Relaxed surfaces of PtZn2O4 (Cmm2)

Miller indices refer to the conventional cell with roughly a = 12.1 Å, b = 12.2 Å, c = 8.6 Å. A slab's termination, or an adsorbate's site, needn't be the most stable one. Unless it was free, the lattice is the bulk crystal's, which may come from another functional.

A (001) slab (64 O, 16 Pt and 32 Zn atoms), relaxed in r2SCAN with the first 58 atoms held:
112
Lattice="8.5556 0 0 -0.1761 8.5538 0 0 0 31.339" pbc="T T F"
Zn 6.386 2.125 11.412
Zn 1.993 6.428 11.412
O 3.072 1.145 12.273
O 1.082 3.095 12.273
O 7.298 5.459 12.273
O 5.307 7.409 12.273
Pt 1.059 1.081 12.407
Zn 3.191 3.257 12.361
O 5.227 3.261 12.447
O 3.152 5.293 12.447
Zn 5.189 5.297 12.361
Pt 7.321 7.473 12.407
O 7.596 0.94 12.452
O 0.783 7.614 12.452
Zn 4.278 0 13.457
Zn -0.088 4.277 13.457
O 1.019 1.041 14.397
O 7.36 7.513 14.397
O 5.39 1.194 14.499
O 7.297 3.14 14.499
Pt 5.292 3.197 14.483
O 3.245 3.313 14.462
O 5.134 5.241 14.462
O 1.082 5.414 14.499
Pt 3.088 5.356 14.483
O 2.989 7.36 14.499
Zn 7.49 1.044 14.66
Zn 0.889 7.51 14.66
Zn 2.114 2.158 15.669
Zn 6.265 6.396 15.669
O 5.366 3.125 16.495
O 3.014 5.429 16.495
Zn 5.361 1.041 16.569
Zn 7.449 3.172 16.569
Zn 0.931 5.381 16.569
Zn 3.018 7.512 16.569
O 7.376 1.155 16.657
O 1.003 7.398 16.657
O 3.276 1.018 16.791
O 0.951 3.297 16.791
O 7.429 5.257 16.791
O 5.103 7.535 16.791
Zn 0 0 17.526
Zn 4.19 4.277 17.473
O 5.211 0.947 18.791
Pt 3.204 1.079 18.787
O 3.044 3.107 18.792
Pt 1.013 3.225 18.787
O 7.54 3.324 18.791
O 0.84 5.229 18.791
Pt 7.367 5.328 18.787
O 5.335 5.446 18.792
Pt 5.176 7.475 18.787
O 3.169 7.606 18.791
O 1.161 1.185 18.882
O 7.219 7.369 18.882
Zn 6.386 2.125 19.972
Zn 1.993 6.428 19.972
O 5.229 3.259 7.846
O 3.151 5.295 7.846
O 7.284 1.246 7.969
O 1.096 7.308 7.969
Zn 5.374 1.176 8.098
Zn 7.315 3.157 8.097
Zn 3.225 3.292 8.093
Zn 5.155 5.262 8.093
Zn 1.065 5.397 8.098
Zn 3.006 7.379 8.097
O 3.38 1.132 8.242
O 1.062 3.403 8.242
O 7.318 5.151 8.243
O 5 7.423 8.243
Zn 0.001 0.001 8.393
O 5.215 0.957 10.247
Pt 3.204 1.076 10.237
O 3.011 3.074 10.229
Pt 1.009 3.226 10.237
O 7.53 3.321 10.247
O 0.85 5.233 10.247
Pt 7.37 5.328 10.237
O 5.368 5.48 10.229
Pt 5.175 7.478 10.237
O 3.165 7.597 10.247
O 1.164 1.188 10.325
O 7.216 7.366 10.325
Zn 5.151 5.258 20.822
O 7.592 0.945 20.936
O 3.066 1.106 20.851
O 1.043 3.088 20.851
O 7.29 5.465 20.87
O 5.314 7.401 20.87
Pt 7.332 7.485 20.934
O 0.788 7.61 20.936
Pt 1.044 1.066 20.953
Zn 3.12 3.185 21.009
O 5.217 3.26 21.008
O 3.152 5.283 21.008
Zn 4.235 0.052 22.174
Zn -0.035 4.235 22.174
O 0.923 0.943 22.925
Pt 5.286 3.121 23.039
O 3.251 3.319 22.994
O 5.04 5.144 23.03
Pt 3.012 5.349 23.039
O 7.452 7.607 22.971
O 5.506 1.167 23.107
Zn 7.526 1.217 23.093
O 1.054 5.528 23.107
Zn 1.062 7.55 23.093
O 7.284 3.163 23.187
O 3.012 7.348 23.187
Zn 6.248 6.378 23.373

A (001) slab (64 O, 16 Pt and 32 Zn atoms), relaxed in r2SCAN with the first 56 atoms held:
112
Lattice="8.5556 0 0 -0.1761 8.5538 0 0 0 30.3295" pbc="T T F"
Zn 6.386 2.125 11.412
Zn 1.993 6.428 11.412
O 3.072 1.145 12.273
O 1.082 3.095 12.273
O 7.298 5.459 12.273
O 5.307 7.409 12.273
Pt 1.059 1.081 12.407
Zn 3.191 3.257 12.361
O 5.227 3.261 12.447
O 3.152 5.293 12.447
Zn 5.189 5.297 12.361
Pt 7.321 7.473 12.407
O 7.596 0.94 12.452
O 0.783 7.614 12.452
Zn 4.278 0 13.457
Zn -0.088 4.277 13.457
O 1.019 1.041 14.397
O 7.36 7.513 14.397
O 5.39 1.194 14.499
O 7.297 3.14 14.499
Pt 5.292 3.197 14.483
O 3.245 3.313 14.462
O 5.134 5.241 14.462
O 1.082 5.414 14.499
Pt 3.088 5.356 14.483
O 2.989 7.36 14.499
Zn 7.49 1.044 14.66
Zn 0.889 7.51 14.66
Zn 2.114 2.158 15.669
Zn 6.265 6.396 15.669
O 5.366 3.125 16.495
O 3.014 5.429 16.495
Zn 5.361 1.041 16.569
Zn 7.449 3.172 16.569
Zn 0.931 5.381 16.569
Zn 3.018 7.512 16.569
O 7.376 1.155 16.657
O 1.003 7.398 16.657
O 3.276 1.018 16.791
O 0.951 3.297 16.791
O 7.429 5.257 16.791
O 5.103 7.535 16.791
Zn 0 0 17.526
Zn 4.19 4.277 17.473
O 5.211 0.947 18.791
Pt 3.204 1.079 18.787
O 3.044 3.107 18.792
Pt 1.013 3.225 18.787
O 7.54 3.324 18.791
O 0.84 5.229 18.791
Pt 7.367 5.328 18.787
O 5.335 5.446 18.792
Pt 5.176 7.475 18.787
O 3.169 7.606 18.791
O 1.161 1.185 18.882
O 7.219 7.369 18.882
Zn 2.962 3.024 7.725
Zn 5.417 5.53 7.725
O 5.152 3.334 7.908
O 3.227 5.22 7.908
O 7.3 1.23 7.959
O 1.08 7.323 7.959
Zn 5.403 1.145 8.108
Zn 7.346 3.128 8.108
Zn 1.034 5.426 8.108
Zn 2.976 7.408 8.108
O 3.385 1.109 8.187
O 1.039 3.407 8.187
O 7.34 5.147 8.187
O 4.995 7.445 8.187
Zn 0 0 8.626
Zn 4.19 4.277 9.408
O 5.231 0.975 10.225
Pt 3.207 1.057 10.23
Pt 0.991 3.228 10.23
O 7.512 3.304 10.225
O 0.867 5.25 10.225
Pt 7.388 5.326 10.23
Pt 5.172 7.497 10.23
O 3.149 7.578 10.225
O 1.152 1.176 10.288
O 3.011 3.074 10.288
O 5.368 5.48 10.288
O 7.227 7.378 10.288
Zn 6.393 2.119 19.943
Zn 1.987 6.435 19.943
O 3.069 1.11 20.83
O 1.047 3.091 20.83
O 7.333 5.463 20.83
O 5.311 7.443 20.83
O 7.592 0.944 20.919
O 0.787 7.61 20.919
Pt 1.045 1.067 20.956
Zn 3.119 3.184 20.991
O 5.218 3.27 20.986
O 3.161 5.284 20.986
Zn 5.26 5.37 20.991
Pt 7.334 7.487 20.956
Zn 4.278 0 22.249
Zn -0.088 4.277 22.249
O 0.936 0.955 22.907
Pt 5.311 3.178 22.943
Pt 3.068 5.376 22.943
O 7.444 7.599 22.907
O 3.303 3.372 22.959
O 5.077 5.182 22.959
Zn 7.466 1.067 23.099
O 5.474 1.208 23.088
O 7.285 3.056 23.088
O 1.095 5.497 23.088
O 2.906 7.346 23.088
Zn 0.913 7.487 23.099

A (201) slab (96 O, 24 Pt and 48 Zn atoms), relaxed in r2SCAN with the first 62 atoms held:
168
Lattice="12.1022 0 0 5.9293 10.5502 0 0 0 28.8795" pbc="T T F"
Zn 8.31 1.322 11.405
Zn 5.224 6.597 11.405
Zn 14.405 4.836 11.957
Pt 17.258 10.098 12.016
Zn 11.273 10.189 11.957
Zn 8.317 4.866 12.06
Zn 14.204 8.311 12.65
Zn 11.247 3.018 12.686
Zn 5.216 3.052 12.695
Zn 8.142 8.326 12.686
O 15.878 9.29 13.203
O 11.367 1.126 13.282
O 5.245 1.183 13.337
O 8.36 1.398 13.338
O 3.601 3.993 13.337
O 6.87 4.02 13.328
O 9.696 3.991 13.279
O 14.234 6.442 13.293
O 8.229 6.497 13.279
O 5.315 6.603 13.338
O 12.59 9.252 13.293
O 6.551 9.358 13.282
O 2.27 1.328 13.42
O 12.898 4.002 13.372
O 11.339 6.634 13.351
O 9.807 9.283 13.372
Zn 6.875 0.43 14.419
Pt 8.301 3.07 14.446
Pt 6.743 5.733 14.446
Zn 9.729 5.693 14.399
Pt 12.778 5.7 14.444
Zn 3.743 5.783 14.419
Pt 11.229 8.347 14.444
Zn 9.731 0.34 14.547
Pt 0.723 0.423 14.496
Pt 3.781 0.436 14.476
Pt 2.232 3.083 14.476
Zn 5.064 8.316 14.547
O 8.205 4.801 15.539
O 3.665 2.144 15.574
O 6.931 2.148 15.599
O 12.937 2.103 15.611
O 9.708 2.187 15.571
O 14.21 4.778 15.552
O 5.268 4.99 15.599
O 6.663 7.392 15.571
O 12.607 7.376 15.608
O 11.127 10.047 15.552
O 17.319 10.134 15.59
O 8.171 10.248 15.611
O 11.283 4.988 15.653
O 9.876 7.393 15.653
O 15.835 7.352 15.691
O 14.167 10.202 15.691
Zn 5.408 3.164 16.159
Zn 14.386 8.417 16.19
Zn 11.272 3.055 16.311
Zn 8.186 8.33 16.311
Zn 8.351 1.293 16.863
Zn 5.219 6.646 16.863
Pt 11.204 6.555 16.922
Zn 2.263 1.324 16.966
Pt 4.991 2.92 6.957
Zn 14.309 8.372 7.301
Zn 2.105 1.232 8.153
O 3.771 2.206 8.222
Zn 8.228 1.357 8.34
Zn 5.214 6.509 8.34
O 15.711 7.5 8.263
O 14.235 10.022 8.263
O 12.682 2.224 8.416
O 6.652 2.372 8.37
O 5.327 4.636 8.37
Zn 11.187 6.545 8.384
O 12.886 7.539 8.378
O 8.152 9.966 8.416
O 11.299 4.708 8.505
O 14.412 4.955 8.488
O 9.641 7.544 8.505
O 11.38 10.136 8.488
O 9.885 2.26 8.554
O 8.31 4.862 8.583
O 6.813 7.51 8.554
O 17.351 10.152 8.557
Zn 12.924 3.947 9.381
Zn 9.772 9.333 9.381
Pt 14.347 6.6 9.542
Zn 15.807 9.249 9.522
Pt 12.783 9.274 9.542
Zn 5.188 1.284 9.578
Pt 11.344 1.341 9.565
Zn 3.661 3.894 9.578
Pt 6.752 3.95 9.565
Pt 9.831 3.974 9.602
Pt 8.281 6.624 9.602
Pt 6.727 9.232 9.565
O 5.276 3.087 10.637
O 14.307 8.371 10.619
O 0.639 0.374 10.721
O 6.817 0.367 10.651
O 11.279 3.06 10.67
O 8.262 3.23 10.72
O 6.863 5.62 10.72
O 9.747 5.703 10.692
O 13.008 5.725 10.714
O 3.66 5.763 10.651
O 8.194 8.334 10.67
O 11.364 8.535 10.714
O 3.859 0.333 10.765
O 9.979 0.396 10.77
O 2.181 3.201 10.765
O 5.234 8.505 10.77
Zn 2.411 1.41 11.29
Zn 11.453 6.701 11.319
Zn 8.131 4.758 17.512
Zn 17.172 10.047 17.539
Zn 14.218 4.767 17.571
Zn 11.122 10.059 17.571
O 9.791 5.728 18.066
O 3.593 0.411 18.194
O 6.833 0.45 18.219
O 0.801 0.469 18.246
O 9.683 0.451 18.23
O 2.119 2.931 18.194
O 8.183 2.924 18.163
O 5.234 3.062 18.21
O 3.74 5.736 18.219
O 6.558 5.701 18.163
O 12.612 5.791 18.155
O 5.137 8.22 18.23
O 11.227 8.157 18.155
O 11.3 3.076 18.299
O 8.218 8.343 18.299
O 14.237 8.33 18.27
Pt 6.708 2.157 19.311
Zn 9.722 2.229 19.317
Pt 5.167 4.791 19.311
Zn 6.707 7.383 19.317
Pt 15.748 7.436 19.338
Pt 14.198 10.085 19.338
Pt 12.784 2.17 19.371
Zn 11.101 4.82 19.424
Zn 9.641 7.316 19.424
Pt 12.703 7.432 19.354
Pt 8.155 10.082 19.371
Zn 3.715 2.173 19.565
O 8.172 1.25 20.337
O 5.094 6.512 20.337
O 2.126 1.244 20.398
O 5.291 1.386 20.447
O 6.569 3.843 20.369
O 3.8 3.933 20.447
O 11.25 6.582 20.364
O 14.212 6.688 20.419
O 12.794 9.113 20.419
O 15.614 9.136 20.407
O 11.349 1.409 20.614
O 12.703 3.784 20.592
Zn 14.299 4.819 20.597
O 6.789 9.203 20.614
O 9.522 9.22 20.592
Zn 11.207 10.104 20.597
Zn 17.224 10.078 20.551
O 9.767 3.851 20.714
Zn 8.153 4.77 20.748
O 8.143 6.628 20.714
Zn 11.203 3.061 21.582
Zn 8.157 8.266 21.582

A (110) slab (64 O, 16 Pt and 32 Zn atoms), relaxed in r2SCAN with the first 56 atoms held:
112
Lattice="8.5556 0 0 0 8.5595 0 0 0 30.3908" pbc="T T F"
Zn 2.114 3.298 11.426
Zn 6.386 7.6 11.394
O 7.297 2.127 12.408
O 5.366 4.123 12.393
Zn 7.449 4.197 12.441
O 3.044 6.42 12.376
O 1.082 8.46 12.363
O 5.227 0.075 12.529
Pt 5.292 2.111 12.466
Pt 1.013 6.416 12.494
Zn 3.191 8.549 12.525
O 3.245 2.09 12.581
O 0.951 4.419 12.565
O 7.54 6.419 12.593
Zn 8.468 1.085 13.545
Zn 4.19 5.101 13.545
O 5.134 2.09 14.509
O 7.429 4.419 14.525
O 0.84 6.419 14.498
O 3.152 0.075 14.561
Pt 3.088 2.111 14.625
Zn 0.931 4.197 14.65
Pt 7.367 6.416 14.597
Zn 5.189 8.549 14.565
O 1.082 2.127 14.682
O 3.014 4.123 14.697
O 5.335 6.42 14.715
O 7.298 8.46 14.727
Zn 6.265 3.298 15.664
Zn 1.993 7.6 15.697
O 2.989 2.127 16.628
O 7.219 6.51 16.637
Pt 7.321 0.035 16.741
O 1.003 4.285 16.667
Pt 5.176 6.416 16.743
O 5.307 8.46 16.677
O 7.36 2.026 16.782
Zn 0.889 2.288 16.778
Zn 3.018 4.197 16.781
O 5.103 4.419 16.804
O 0.783 0.08 16.882
O 3.169 6.419 16.875
Zn 4.102 1.085 17.822
Zn 8.379 5.154 17.822
O 7.42 0.08 18.762
O 3.1 4.419 18.84
O 5.035 6.419 18.769
Pt 0.883 0.035 18.903
O 0.843 2.026 18.863
Zn 7.314 2.288 18.866
Zn 5.185 4.197 18.863
Pt 3.028 6.416 18.901
O 5.214 2.127 19.016
O 7.2 4.285 18.977
O 0.984 6.51 19.007
O 2.896 8.46 18.967
O 4.973 4.391 7.754
Zn 2.766 8.292 7.811
Pt 5.279 6.389 7.909
O 7.295 6.521 7.856
O 3.068 1.598 7.956
O 1.231 4.151 7.997
Zn 6.412 3.318 8.104
O 5.461 8.367 8.078
O 7.618 1.938 8.226
Zn 3.088 4.249 8.174
Pt 7.423 8.469 8.174
O 0.887 0.043 8.336
Zn 1.157 2.248 8.286
O 3.303 6.507 8.296
Zn 8.544 5.289 8.904
Zn 4.369 1.123 9.302
O 7.26 4.211 9.923
O 7.592 0.096 10.221
O 3.284 4.398 10.24
Pt 1.034 0.022 10.352
O 1.025 2.023 10.359
O 5.424 2.189 10.447
Zn 7.556 2.26 10.366
Zn 5.329 4.4 10.413
Pt 3.205 6.415 10.356
O 1.107 6.506 10.41
O 3.051 8.442 10.426
O 5.157 6.362 10.607
Zn 1.906 3.318 19.939
Zn 6.167 7.659 19.933
O 2.833 6.374 20.916
O 0.901 8.447 20.926
O 4.972 0.1 21.015
Pt 5.087 2.098 21.028
O 7.078 2.08 20.976
O 5.168 4.097 20.988
Zn 7.229 4.137 21.028
O 0.705 4.408 21.002
Pt 0.81 6.397 21.036
O 3.055 2.106 21.121
O 7.353 6.461 21.094
Zn 2.967 8.408 21.226
Zn 8.18 1.047 22.312
Zn 4.09 5.12 22.326
O 4.858 2.066 22.999
O 7.279 4.494 23.01
O 0.571 6.333 22.99
Pt 7.087 6.435 23.027
Pt 2.826 2.161 23.063
Zn 0.713 4.234 23.104
O 3.05 0.201 23.161
O 0.86 2.234 23.205
O 2.685 4.134 23.177
O 5.136 6.492 23.177
O 6.962 8.402 23.217
Zn 5.006 8.523 23.168

A (310) slab (96 O, 24 Pt and 48 Zn atoms), relaxed in r2SCAN with the first 65 atoms held:
168
Lattice="8.5595 0 0 0 19.2879 0 0 0 26.4562" pbc="T T F"
Zn 5.154 0 11.245
Zn 1.085 9.644 11.245
O 6.42 6.318 11.586
O 2.127 15.922 11.579
O 0.08 1.277 11.662
Zn 2.288 1.418 11.708
O 4.419 11.01 11.663
Pt 6.416 11.097 11.699
Zn 4.197 15.963 11.728
O 4.285 1.57 11.758
Zn 8.549 6.253 11.785
O 8.46 11.216 11.786
O 2.09 6.229 11.859
O 6.419 15.87 11.879
Zn 7.6 2.887 12.188
Zn 3.298 12.557 12.167
O 6.419 9.235 12.51
O 4.123 4.245 12.631
O 2.026 18.836 12.63
Pt 2.111 4.343 12.664
O 0.075 4.429 12.692
Zn 4.197 9.221 12.687
O 8.46 13.865 12.651
Pt 6.416 14.013 12.651
O 4.419 14.105 12.674
Pt 0.035 18.818 12.683
O 2.127 9.099 12.783
O 6.51 18.773 12.822
Zn 5.101 5.81 13.142
Zn 1.085 15.454 13.142
O 2.127 2.52 13.501
O 6.51 12.134 13.463
Zn 4.197 2.399 13.598
O 0.075 7.19 13.593
Pt 2.111 7.276 13.621
Pt 0.035 12.089 13.601
O 4.419 16.803 13.611
Pt 6.416 16.895 13.633
O 8.46 17.042 13.634
O 4.123 7.375 13.653
O 2.026 12.072 13.655
O 6.419 2.385 13.774
Zn 7.6 8.732 14.097
Zn 3.298 18.35 14.117
O 2.09 5.391 14.425
O 6.419 15.038 14.405
O 8.46 0.403 14.499
Zn 8.549 5.367 14.499
O 4.285 10.05 14.527
Pt 6.416 0.523 14.585
O 4.419 0.61 14.622
Zn 2.288 10.202 14.577
O 0.08 10.343 14.623
Zn 4.197 14.945 14.556
O 6.42 5.302 14.699
O 2.127 14.986 14.706
Zn 1.085 1.976 15.039
Zn 5.154 11.62 15.039
O 2.127 8.253 15.373
O 6.42 17.938 15.38
O 4.419 3.341 15.457
Pt 6.416 3.429 15.494
Zn 4.197 8.295 15.523
O 0.08 12.896 15.456
Zn 2.288 13.037 15.502
O 2.132 10.874 7.193
O 6.003 1.137 7.44
O 4.388 18.39 7.707
Pt 6.402 18.607 7.725
O 8.557 8.865 7.811
Zn 2.004 9.135 7.882
O 2.107 13.839 8.049
Zn 0.17 13.872 8.032
O 8.373 18.945 7.957
O 6.52 4.174 8.184
Zn 1.274 17.895 8.213
Zn 3.715 0.66 8.548
O 6.432 16.874 8.61
O 2.032 7.351 8.7
Zn 7.865 10.359 8.652
Pt 2.127 11.934 8.824
O 0.028 12.101 8.817
O 8.402 2.26 8.879
Pt 6.353 2.36 8.898
Pt 0.051 7.225 8.867
O 4.11 11.775 8.868
O 2.368 16.647 8.884
Zn 4.424 16.839 8.911
O 4.36 2.349 8.995
O 6.542 7.129 9.042
O 2.001 0.182 9.573
Zn 0.702 3.711 9.721
O 2.138 10.147 9.735
O 0.051 14.899 9.69
Pt 8.529 0.493 9.791
Pt 6.378 5.261 9.815
Zn 4.816 13.24 9.766
Pt 2.122 14.907 9.792
O 4.132 14.988 9.83
O 4.416 5.212 9.895
O 8.457 5.434 9.867
Zn 4.158 10.09 9.865
O 6.409 10.052 9.962
O 6.567 0.745 10.052
Zn 3.281 6.733 10.145
Zn 7.485 16.472 10.203
O 6.43 3.432 10.635
O 2.071 13.062 10.634
Zn 4.179 3.376 10.682
O 8.433 8.068 10.679
O 4.412 8.316 10.707
Zn 0.016 13.049 10.721
O 4.302 17.697 10.745
Pt 6.403 8.168 10.766
O 0.065 18.002 10.82
O 2.108 3.335 10.927
O 6.432 12.967 10.891
Zn 2.323 17.844 10.854
O 4.29 13.191 15.504
O 8.434 3.51 15.575
O 6.393 8.175 15.635
Zn 0.011 17.777 15.558
O 2.059 17.889 15.657
Zn 3.264 4.91 16.001
O 6.399 1.549 16.321
O 6.556 10.923 16.25
Zn 7.478 14.302 16.317
O 8.441 6.195 16.421
O 2.014 11.171 16.442
O 4.117 15.923 16.419
Zn 4.153 1.666 16.482
Pt 6.392 6.347 16.461
O 4.391 6.434 16.49
Zn 0.688 7.928 16.53
Pt 8.522 11.163 16.484
Pt 2.123 15.938 16.471
Zn 4.838 17.625 16.504
O 2.129 1.412 16.576
O 0.035 15.947 16.559
O 6.536 4.468 17.236
O 2.322 14.17 17.259
Pt 0.063 4.417 17.427
Pt 6.377 9.258 17.4
O 8.378 9.374 17.365
Zn 4.318 14.003 17.384
Zn 7.941 1.248 17.524
O 2.058 4.34 17.506
O 4.33 9.093 17.49
O 0.057 18.737 17.458
Pt 2.105 18.877 17.461
O 4.142 19.072 17.526
Zn 3.508 10.855 17.602
O 6.262 14.056 17.767
O 8.178 12.24 18.078
O 6.372 7.406 18.169
Zn 0.171 16.87 18.237
O 2.099 17.007 18.243
Zn 2.011 2.47 18.349
O 0.068 2.713 18.439
Zn 4.339 7.298 18.441
O 4.121 2.594 18.533
O 4.459 12.278 18.452
Pt 6.375 12.137 18.563
Zn 4.022 4.393 18.931
O 6.313 10.312 19.06
O 2.106 0.556 19.214
Zn 3.979 0.841 19.213
O 3.819 5.999 19.601
